Relaxed structures from a DFT study of Hf(NEt2)4 adsorbed on TiN(111), with a full layer of NH in the places of the next N

They can include metastable forms and reference structures, such as a clean host or a free molecule. Learned potentials proposed many of the starting structures, and made any amorphous part.

A slab (C16H59HfN80O19Ti76), relaxed in r2SCAN+rVV10 with the first 76 atoms held:
251
Lattice="13.0203 0 0 -6.5102 11.2759 0 0 0 34" pbc="T T F"
O 1.713 0.198 5
O 6.853 0.791 5
O 11.992 1.385 5
O 4.112 1.978 5
O 9.251 2.572 5
O 1.371 3.165 5
O 6.51 3.759 5
O -1.371 4.352 5
O 3.769 4.946 5
O 8.909 5.539 5
O 1.028 6.133 5
O 6.168 6.726 5
O -1.713 7.319 5
O 3.426 7.913 5
O -4.454 8.506 5
O 0.685 9.1 5
O 5.825 9.693 5
O -2.056 10.287 5
O 3.084 10.88 5
Ti 3.426 0.396 5.95
Ti 8.566 0.989 5.95
Ti 0.685 1.583 5.95
Ti 5.825 2.176 5.95
Ti 10.964 2.769 5.95
Ti 3.084 3.363 5.95
Ti 8.223 3.957 5.95
Ti 0.343 4.55 5.95
Ti 5.482 5.143 5.95
Ti -2.398 5.737 5.95
Ti 2.741 6.33 5.95
Ti 7.881 6.924 5.95
Ti 0 7.517 5.95
Ti 5.14 8.111 5.95
Ti -2.741 8.704 5.95
Ti 2.398 9.298 5.95
Ti -5.482 9.891 5.95
Ti -0.343 10.485 5.95
Ti 4.797 11.078 5.95
N 0 0 7.17
N 5.14 0.594 7.17
N 10.279 1.187 7.17
N 2.398 1.78 7.17
N 7.538 2.374 7.17
N -0.343 2.967 7.17
N 4.797 3.561 7.17
N 9.937 4.154 7.17
N 2.056 4.748 7.17
N 7.195 5.341 7.17
N -0.685 5.935 7.17
N 4.454 6.528 7.17
N -3.426 7.122 7.17
N 1.713 7.715 7.17
N 6.853 8.309 7.17
N -1.028 8.902 7.17
N 4.112 9.495 7.17
N -3.769 10.089 7.17
N 1.371 10.682 7.17
Ti 1.713 0.198 8.389
Ti 6.853 0.791 8.389
Ti 11.992 1.385 8.389
Ti 4.112 1.978 8.389
Ti 9.251 2.572 8.389
Ti 1.371 3.165 8.389
Ti 6.51 3.759 8.389
Ti -1.371 4.352 8.389
Ti 3.769 4.946 8.389
Ti 8.909 5.539 8.389
Ti 1.028 6.133 8.389
Ti 6.168 6.726 8.389
Ti -1.713 7.319 8.389
Ti 3.426 7.913 8.389
Ti -4.454 8.506 8.389
Ti 0.685 9.1 8.389
Ti 5.825 9.693 8.389
Ti -2.056 10.287 8.389
Ti 3.084 10.88 8.389
N 3.427 0.397 9.61
N 8.566 0.989 9.609
N 0.687 1.583 9.61
N 5.826 2.177 9.61
N 10.966 2.769 9.61
N 3.084 3.363 9.61
N 8.223 3.956 9.609
N 0.344 4.55 9.61
N 5.482 5.143 9.609
N -2.397 5.737 9.609
N 2.741 6.331 9.61
N 7.881 6.923 9.608
N 0.001 7.518 9.611
N 5.139 8.111 9.608
N -2.739 8.704 9.609
N 2.398 9.297 9.61
N -5.481 9.892 9.609
N -0.342 10.485 9.61
N 4.798 11.079 9.609
Ti 0.003 0.001 10.832
Ti 5.142 0.595 10.83
Ti 10.28 1.187 10.832
Ti 2.4 1.782 10.835
Ti 7.54 2.373 10.835
Ti -0.339 2.966 10.832
Ti 4.799 3.561 10.831
Ti 9.937 4.153 10.828
Ti 2.058 4.748 10.835
Ti 7.196 5.339 10.828
Ti -0.683 5.937 10.834
Ti 4.457 6.528 10.832
Ti -3.425 7.122 10.83
Ti 1.714 7.715 10.835
Ti 6.853 8.309 10.826
Ti -1.025 8.903 10.835
Ti 4.112 9.494 10.829
Ti -3.766 10.089 10.828
Ti 1.374 10.684 10.831
N -1.37 4.351 12.046
N 8.908 5.536 12.045
N 6.166 6.726 12.048
N -4.454 8.507 12.045
N 5.825 9.691 12.046
N -2.055 10.287 12.049
N 3.083 10.881 12.05
N 1.714 0.198 12.051
N 6.855 0.792 12.052
N 11.995 1.385 12.051
N 4.114 1.979 12.051
N 9.252 2.572 12.052
N 1.37 3.163 12.055
N 6.51 3.759 12.051
N 3.77 4.945 12.051
N 1.028 6.134 12.055
N -1.71 7.32 12.054
N 3.427 7.913 12.05
N 0.686 9.098 12.052
Ti 3.43 0.391 13.278
Ti 8.566 0.992 13.288
Ti 0.686 1.584 13.3
Ti 5.825 2.176 13.284
Ti 10.963 2.77 13.279
Ti 3.086 3.362 13.285
Ti 8.225 3.959 13.286
Ti 0.348 4.549 13.281
Ti 5.481 5.143 13.283
Ti -2.398 5.738 13.277
Ti 2.742 6.333 13.284
Ti 7.874 6.923 13.269
Ti 0 7.513 13.302
Ti 5.139 8.113 13.283
Ti -2.738 8.701 13.283
Ti 2.399 9.302 13.28
Ti -5.477 9.887 13.276
Ti -0.338 10.489 13.277
Ti 4.798 11.078 13.274
N 2.059 4.749 14.35
N -3.431 7.12 14.331
N 6.51 11.268 14.34
N 5.14 0.592 14.355
N 10.283 1.187 14.351
N 2.402 1.776 14.357
N 7.539 2.375 14.359
N -0.346 2.969 14.358
N 4.797 3.56 14.359
N 9.94 4.159 14.353
N 7.197 5.344 14.356
N -0.688 5.927 14.359
N 4.455 6.529 14.356
N 1.716 7.718 14.359
N 6.855 8.308 14.352
N -1.026 8.906 14.354
N 4.114 9.498 14.355
N -3.767 10.085 14.355
N 1.372 10.683 14.358
H -3.498 7.098 15.339
H 5.147 0.594 15.37
H 10.302 1.17 15.365
H 2.463 1.756 15.369
H 7.535 2.381 15.374
H -0.384 3.007 15.372
H 4.814 3.561 15.373
H 9.949 4.16 15.368
H 2.07 4.749 15.363
H 7.197 5.35 15.371
H -0.728 5.847 15.371
H 4.462 6.527 15.371
H 1.744 7.744 15.373
H 6.853 8.3 15.366
H -1.013 8.963 15.366
H 4.115 9.505 15.37
H -3.763 10.083 15.37
H 1.374 10.677 15.373
H 6.497 11.217 15.35
H -1.857 7.442 16.475
H 1.249 2.901 16.64
H 12.087 1.26 16.881
H 0.625 6.616 16.86
H 0.76 0.793 17.049
H 9.098 1.246 17.095
H 9.376 5.829 17.153
H 10.614 3.159 17.287
H 1.407 4.484 17.342
H -4.196 7.504 17.317
H 8.938 3.691 17.391
C -2.066 7.265 17.541
H 0.137 8.931 17.526
C -0.186 0.887 17.588
H 3.514 3.262 17.562
C 1.359 3.422 17.602
C -3.49 6.762 17.7
C 9.724 3.138 17.937
C 0.299 6.793 17.899
H 6.025 11.163 17.911
H -1.992 8.247 18.034
C 9.264 1.687 18.082
N -1.083 6.353 18.094
C 2.687 3.013 18.233
C 0.591 8.25 18.25
H 1.669 8.425 18.23
H 2.732 1.938 18.423
N 0.192 3.216 18.445
H 0.95 6.16 18.529
H 10.007 1.085 18.61
H 8.322 1.621 18.628
H -3.73 6.578 18.749
C -0.05 1.817 18.787
H 2.842 3.531 19.183
N 10.038 3.828 19.186
Hf -1.1 4.636 19.191
H 0.221 8.507 19.243
H 0.742 1.423 19.444
H -0.97 1.769 19.381
H 8.037 4.36 19.454
C 8.874 3.946 20.044
H 8.537 2.957 20.386
H -1.345 7.169 20.615
H 9.395 5.835 20.976
N -0.639 5.267 21.094
H 1.146 7.347 21.118
H 0.615 2.798 21.166
C 9.105 4.821 21.262
C -0.881 6.658 21.464
H -1.087 2.626 21.628
H 9.9 4.42 21.892
H 8.191 4.885 21.855
C 0.37 7.43 21.883
C -0.113 3.008 21.951
H 0.137 8.488 22.023
C -0.178 4.495 22.235
H -1.612 6.697 22.29
H 0.814 4.831 22.57
H 0.184 2.457 22.844
H 0.782 7.057 22.822
H -0.858 4.675 23.086

A slab (C16H59HfN80O19Ti76), relaxed in r2SCAN+rVV10 with the first 76 atoms held:
251
Lattice="13.0203 0 0 -6.5102 11.2759 0 0 0 34" pbc="T T F"
O 1.713 0.198 5
O 6.853 0.791 5
O 11.992 1.385 5
O 4.112 1.978 5
O 9.251 2.572 5
O 1.371 3.165 5
O 6.51 3.759 5
O -1.371 4.352 5
O 3.769 4.946 5
O 8.909 5.539 5
O 1.028 6.133 5
O 6.168 6.726 5
O -1.713 7.319 5
O 3.426 7.913 5
O -4.454 8.506 5
O 0.685 9.1 5
O 5.825 9.693 5
O -2.056 10.287 5
O 3.084 10.88 5
Ti 3.426 0.396 5.95
Ti 8.566 0.989 5.95
Ti 0.685 1.583 5.95
Ti 5.825 2.176 5.95
Ti 10.964 2.769 5.95
Ti 3.084 3.363 5.95
Ti 8.223 3.957 5.95
Ti 0.343 4.55 5.95
Ti 5.482 5.143 5.95
Ti -2.398 5.737 5.95
Ti 2.741 6.33 5.95
Ti 7.881 6.924 5.95
Ti 0 7.517 5.95
Ti 5.14 8.111 5.95
Ti -2.741 8.704 5.95
Ti 2.398 9.298 5.95
Ti -5.482 9.891 5.95
Ti -0.343 10.485 5.95
Ti 4.797 11.078 5.95
N 0 0 7.17
N 5.14 0.594 7.17
N 10.279 1.187 7.17
N 2.398 1.78 7.17
N 7.538 2.374 7.17
N -0.343 2.967 7.17
N 4.797 3.561 7.17
N 9.937 4.154 7.17
N 2.056 4.748 7.17
N 7.195 5.341 7.17
N -0.685 5.935 7.17
N 4.454 6.528 7.17
N -3.426 7.122 7.17
N 1.713 7.715 7.17
N 6.853 8.309 7.17
N -1.028 8.902 7.17
N 4.112 9.495 7.17
N -3.769 10.089 7.17
N 1.371 10.682 7.17
Ti 1.713 0.198 8.389
Ti 6.853 0.791 8.389
Ti 11.992 1.385 8.389
Ti 4.112 1.978 8.389
Ti 9.251 2.572 8.389
Ti 1.371 3.165 8.389
Ti 6.51 3.759 8.389
Ti -1.371 4.352 8.389
Ti 3.769 4.946 8.389
Ti 8.909 5.539 8.389
Ti 1.028 6.133 8.389
Ti 6.168 6.726 8.389
Ti -1.713 7.319 8.389
Ti 3.426 7.913 8.389
Ti -4.454 8.506 8.389
Ti 0.685 9.1 8.389
Ti 5.825 9.693 8.389
Ti -2.056 10.287 8.389
Ti 3.084 10.88 8.389
N 3.427 0.396 9.611
N 8.566 0.99 9.61
N 0.686 1.582 9.61
N 5.826 2.176 9.611
N 10.966 2.769 9.609
N 3.085 3.363 9.61
N 8.224 3.956 9.61
N 0.344 4.55 9.609
N 5.483 5.143 9.609
N -2.397 5.737 9.609
N 2.742 6.33 9.608
N 7.882 6.924 9.609
N 0.001 7.518 9.609
N 5.141 8.111 9.609
N -2.74 8.705 9.61
N 2.399 9.298 9.609
N -5.481 9.892 9.61
N -0.342 10.485 9.611
N 4.799 11.078 9.61
Ti 0.004 0.001 10.835
Ti 5.143 0.595 10.834
Ti 10.283 1.188 10.83
Ti 2.399 1.781 10.833
Ti 7.539 2.374 10.834
Ti -0.341 2.968 10.832
Ti 4.799 3.561 10.832
Ti 9.939 4.153 10.828
Ti 2.058 4.749 10.83
Ti 7.197 5.34 10.83
Ti -0.683 5.936 10.828
Ti 4.456 6.528 10.83
Ti -3.425 7.12 10.832
Ti 1.717 7.714 10.831
Ti 6.856 8.309 10.832
Ti -1.025 8.902 10.831
Ti 4.114 9.496 10.828
Ti -3.767 10.088 10.835
Ti 1.373 10.684 10.833
N 9.254 2.572 12.049
N -1.37 4.351 12.047
N 3.77 4.946 12.049
N 8.909 5.538 12.048
N 1.03 6.133 12.049
N 6.169 6.725 12.049
N -1.711 7.32 12.048
N 3.427 7.913 12.049
N 0.685 9.101 12.05
N 5.827 9.693 12.049
N 3.085 10.88 12.048
N 1.713 0.198 12.056
N 6.852 0.792 12.055
N 11.994 1.386 12.053
N 4.114 1.978 12.051
N 1.371 3.164 12.05
N 6.511 3.758 12.052
N -4.453 8.506 12.053
N -2.054 10.287 12.052
Ti 3.422 0.395 13.285
Ti 8.566 0.989 13.28
Ti 0.684 1.584 13.294
Ti 5.826 2.177 13.296
Ti 10.965 2.767 13.283
Ti 3.085 3.365 13.278
Ti 8.228 3.962 13.279
Ti 0.348 4.551 13.275
Ti 5.487 5.145 13.281
Ti -2.391 5.732 13.274
Ti 2.744 6.329 13.283
Ti 7.884 6.926 13.284
Ti 0.003 7.516 13.28
Ti 5.138 8.112 13.277
Ti -2.74 8.703 13.284
Ti 2.4 9.294 13.278
Ti -5.478 9.891 13.292
Ti -0.343 10.488 13.289
Ti 4.794 11.077 13.279
N -3.421 7.117 14.346
N 6.851 8.306 14.348
N 1.375 10.679 14.346
N 5.135 0.595 14.358
N 10.278 1.185 14.356
N 2.4 1.783 14.354
N 7.542 2.375 14.355
N -0.342 2.97 14.355
N 4.796 3.564 14.351
N 9.939 4.155 14.355
N 2.058 4.748 14.355
N 7.199 5.343 14.357
N -0.684 5.934 14.354
N 4.457 6.528 14.354
N 1.714 7.715 14.355
N -1.026 8.901 14.351
N 4.113 9.495 14.355
N -3.767 10.087 14.364
N 6.507 11.273 14.354
H 5.081 0.603 15.371
H 10.285 1.183 15.371
H 2.426 1.806 15.368
H 7.605 2.394 15.367
H -0.349 3.035 15.366
H 4.781 3.582 15.364
H 9.947 4.157 15.37
H 2.059 4.745 15.37
H 7.197 5.337 15.372
H -0.677 5.926 15.369
H 4.458 6.524 15.369
H -3.392 7.055 15.357
H 1.719 7.71 15.37
H 6.819 8.299 15.361
H -1.009 8.88 15.364
H 4.118 9.493 15.37
H -3.72 10.05 15.379
H 1.409 10.668 15.358
H 6.476 11.255 15.367
H 8.44 7.887 16.71
H 6.817 0.571 16.79
H -0.014 1.549 16.795
H -2.09 7.988 16.838
H -0.487 10.302 16.766
H 6.027 2.576 16.871
H 7.226 10.022 16.949
H 2.135 0.558 17.211
C -0.073 11.052 17.447
H 4.382 2.76 17.48
H 6.217 8.696 17.542
H 1.883 10.107 17.537
H 2.256 2.272 17.596
C -4.677 8.341 17.71
C 7.137 9.258 17.724
C 0.288 1.462 17.842
C 5.434 2.74 17.774
C 1.807 1.322 17.94
C -2.259 8.227 17.901
N -3.46 9.043 18.053
H 5.701 3.719 18.18
H -1.383 8.831 18.2
C 1.095 10.441 18.22
N 5.375 0.293 18.298
H -0.218 0.6 18.279
H -0.057 2.358 18.362
H -2.984 6.228 18.383
H 8.161 7.506 18.406
H -1.252 6.453 18.616
C -2.226 6.938 18.72
H 7.041 9.758 18.691
C 5.664 1.636 18.801
H 0.764 9.579 18.803
H 1.538 11.16 18.912
Hf -2.834 10.717 19.06
H 6.7 1.686 19.172
N 2.317 0.962 19.259
H 5.031 1.838 19.674
H -2.393 7.15 19.778
H 2.298 2.955 19.896
C 1.989 1.958 20.26
H 0.9 2.019 20.403
H -4.496 8.47 20.431
N -2.3 10.133 20.947
H -0.535 11.237 20.899
H 0.094 8.792 20.973
H -5.033 10.017 21.102
C -4.517 9.08 21.336
H 3.723 1.686 21.543
C 2.633 1.701 21.611
C -1.044 10.537 21.566
C -3.113 9.341 21.855
C -0.093 9.382 21.873
H 2.319 0.742 22.023
H -2.638 8.373 22.077
H 7.913 8.55 22.085
H 0.864 9.764 22.238
H 2.346 2.486 22.313
H -1.254 11.084 22.501
H -0.494 8.715 22.637
H -3.18 9.869 22.822

A slab (C16H59HfN80O19Ti76), relaxed in r2SCAN+rVV10 with the first 76 atoms held:
251
Lattice="13.0203 0 0 -6.5102 11.2759 0 0 0 34" pbc="T T F"
O 1.713 0.198 5
O 6.853 0.791 5
O 11.992 1.385 5
O 4.112 1.978 5
O 9.251 2.572 5
O 1.371 3.165 5
O 6.51 3.759 5
O -1.371 4.352 5
O 3.769 4.946 5
O 8.909 5.539 5
O 1.028 6.133 5
O 6.168 6.726 5
O -1.713 7.319 5
O 3.426 7.913 5
O -4.454 8.506 5
O 0.685 9.1 5
O 5.825 9.693 5
O -2.056 10.287 5
O 3.084 10.88 5
Ti 3.426 0.396 5.95
Ti 8.566 0.989 5.95
Ti 0.685 1.583 5.95
Ti 5.825 2.176 5.95
Ti 10.964 2.769 5.95
Ti 3.084 3.363 5.95
Ti 8.223 3.957 5.95
Ti 0.343 4.55 5.95
Ti 5.482 5.143 5.95
Ti -2.398 5.737 5.95
Ti 2.741 6.33 5.95
Ti 7.881 6.924 5.95
Ti 0 7.517 5.95
Ti 5.14 8.111 5.95
Ti -2.741 8.704 5.95
Ti 2.398 9.298 5.95
Ti -5.482 9.891 5.95
Ti -0.343 10.485 5.95
Ti 4.797 11.078 5.95
N 0 0 7.17
N 5.14 0.594 7.17
N 10.279 1.187 7.17
N 2.398 1.78 7.17
N 7.538 2.374 7.17
N -0.343 2.967 7.17
N 4.797 3.561 7.17
N 9.937 4.154 7.17
N 2.056 4.748 7.17
N 7.195 5.341 7.17
N -0.685 5.935 7.17
N 4.454 6.528 7.17
N -3.426 7.122 7.17
N 1.713 7.715 7.17
N 6.853 8.309 7.17
N -1.028 8.902 7.17
N 4.112 9.495 7.17
N -3.769 10.089 7.17
N 1.371 10.682 7.17
Ti 1.713 0.198 8.389
Ti 6.853 0.791 8.389
Ti 11.992 1.385 8.389
Ti 4.112 1.978 8.389
Ti 9.251 2.572 8.389
Ti 1.371 3.165 8.389
Ti 6.51 3.759 8.389
Ti -1.371 4.352 8.389
Ti 3.769 4.946 8.389
Ti 8.909 5.539 8.389
Ti 1.028 6.133 8.389
Ti 6.168 6.726 8.389
Ti -1.713 7.319 8.389
Ti 3.426 7.913 8.389
Ti -4.454 8.506 8.389
Ti 0.685 9.1 8.389
Ti 5.825 9.693 8.389
Ti -2.056 10.287 8.389
Ti 3.084 10.88 8.389
N 3.427 0.396 9.61
N 8.567 0.989 9.61
N 0.686 1.583 9.61
N 5.826 2.175 9.609
N 10.966 2.77 9.611
N 3.084 3.363 9.61
N 8.226 3.956 9.609
N 0.343 4.55 9.61
N 5.483 5.143 9.608
N -2.398 5.737 9.61
N 2.742 6.331 9.609
N 7.882 6.924 9.609
N 0 7.517 9.61
N 5.139 8.111 9.608
N -2.741 8.705 9.609
N 2.399 9.299 9.609
N -5.481 9.892 9.609
N -0.342 10.485 9.61
N 4.797 11.079 9.609
Ti 0.001 0.001 10.83
Ti 5.14 0.593 10.833
Ti 10.28 1.188 10.831
Ti 2.4 1.781 10.833
Ti 7.54 2.374 10.831
Ti -0.34 2.967 10.836
Ti 4.801 3.559 10.828
Ti 9.94 4.155 10.835
Ti 2.058 4.747 10.83
Ti 7.198 5.34 10.827
Ti -0.684 5.933 10.833
Ti 4.457 6.529 10.83
Ti -3.424 7.121 10.832
Ti 1.717 7.717 10.828
Ti 6.855 8.31 10.826
Ti -1.027 8.904 10.832
Ti 4.114 9.496 10.833
Ti -3.768 10.091 10.833
Ti 1.372 10.683 10.831
N 6.512 3.758 12.047
N 3.769 4.944 12.046
N 1.031 6.131 12.047
N 6.169 6.727 12.044
N -4.455 8.507 12.047
N 0.688 9.102 12.048
N 5.826 9.693 12.049
N 1.714 0.199 12.051
N 6.854 0.791 12.05
N 11.992 1.385 12.051
N 4.112 1.978 12.05
N 9.253 2.571 12.052
N 1.372 3.166 12.052
N -1.37 4.354 12.058
N 8.912 5.539 12.051
N -1.715 7.318 12.051
N 3.426 7.914 12.05
N -2.056 10.288 12.053
N 3.083 10.882 12.051
Ti 3.429 0.393 13.29
Ti 8.568 0.99 13.286
Ti 0.69 1.579 13.283
Ti 5.827 2.177 13.278
Ti 10.967 2.771 13.287
Ti 3.086 3.362 13.282
Ti 8.223 3.957 13.279
Ti 0.345 4.548 13.289
Ti 5.484 5.138 13.271
Ti -2.392 5.739 13.302
Ti 2.741 6.335 13.281
Ti 7.878 6.923 13.276
Ti 0.003 7.519 13.266
Ti 5.14 8.113 13.281
Ti -2.74 8.706 13.283
Ti 2.397 9.298 13.288
Ti -5.485 9.89 13.278
Ti -0.342 10.487 13.284
Ti 4.799 11.083 13.28
N 4.46 6.523 14.334
N -3.431 7.126 14.348
N -1.025 8.899 14.343
N 4.114 9.495 14.348
N 0.001 -0.001 14.355
N 5.142 0.594 14.357
N 10.281 1.186 14.359
N 2.4 1.78 14.358
N 7.539 2.375 14.355
N -0.339 2.965 14.357
N 4.799 3.562 14.354
N 9.934 4.154 14.357
N 2.06 4.751 14.352
N 7.194 5.342 14.352
N -0.677 5.94 14.356
N 1.71 7.714 14.355
N 6.852 8.306 14.354
N -3.771 10.086 14.354
N 1.37 10.681 14.359
H 4.503 6.494 15.344
H 5.162 0.631 15.371
H 10.282 1.176 15.374
H 2.404 1.779 15.373
H 7.539 2.374 15.37
H -0.333 2.93 15.371
H 4.807 3.558 15.368
H 9.904 4.136 15.371
H 2.092 4.76 15.365
H 7.196 5.337 15.366
H -0.583 5.981 15.366
H -3.47 7.14 15.36
H 1.685 7.711 15.37
H 6.853 8.303 15.37
H -1.004 8.87 15.355
H 4.112 9.528 15.361
H -3.811 10.075 15.368
H 1.35 10.686 15.374
H -6.509 11.273 15.37
H 3.593 7.71 16.649
H -1.416 4.556 16.656
H -2.029 10.147 16.668
H 0.994 4.153 16.912
H -2.106 6.941 16.887
H 2.837 6.178 16.975
H 2.596 10.051 17.206
H 9.571 5.852 17.273
H 5.274 5.986 17.306
H -0.294 8.539 17.286
C 3.363 7.007 17.462
H 4.307 9.676 17.464
C -2.46 6.187 17.595
C -1.487 5.027 17.651
C -1.988 9.802 17.704
H -2.735 9.017 17.841
H 0.126 10.13 17.904
C 0.839 4.413 17.973
C -0.586 9.295 18.039
C 3.372 9.932 17.968
N -0.176 5.457 18.087
C 4.668 6.49 18.065
H -1.896 4.253 18.322
H 1.805 4.82 18.319
H -2.257 10.643 18.346
H -0.321 2.618 18.399
N 2.464 7.623 18.421
H 5.27 7.301 18.479
H 3.523 10.894 18.463
H -2.559 6.661 18.575
H 1.412 2.448 18.665
C 0.568 3.135 18.764
H 4.465 5.777 18.869
C 2.97 8.87 18.992
Hf 0.662 6.995 19.158
N -0.436 8.71 19.369
H 2.186 9.286 19.637
H 3.831 8.682 19.654
H 0.43 3.358 19.824
H -0.258 10.636 20.159
H -1.337 4.933 20.399
C -0.728 9.669 20.417
H -1.808 9.873 20.473
H 3.293 4.703 20.802
N 1.047 6.27 21.029
H -1.678 6.516 21.108
H 2.928 7.168 21.09
C -1.3 5.511 21.324
C 2.345 6.443 21.667
C 3.159 5.156 21.787
H 0.837 9.082 21.8
C -0.243 9.242 21.791
C 0.11 5.563 21.887
H -1.979 5.045 22.041
H 0.445 4.533 22.086
H -0.714 8.311 22.108
H 4.145 5.361 22.209
H 2.668 4.424 22.43
H -0.484 10.013 22.525
H 2.208 6.88 22.67
H 0.086 6.063 22.871
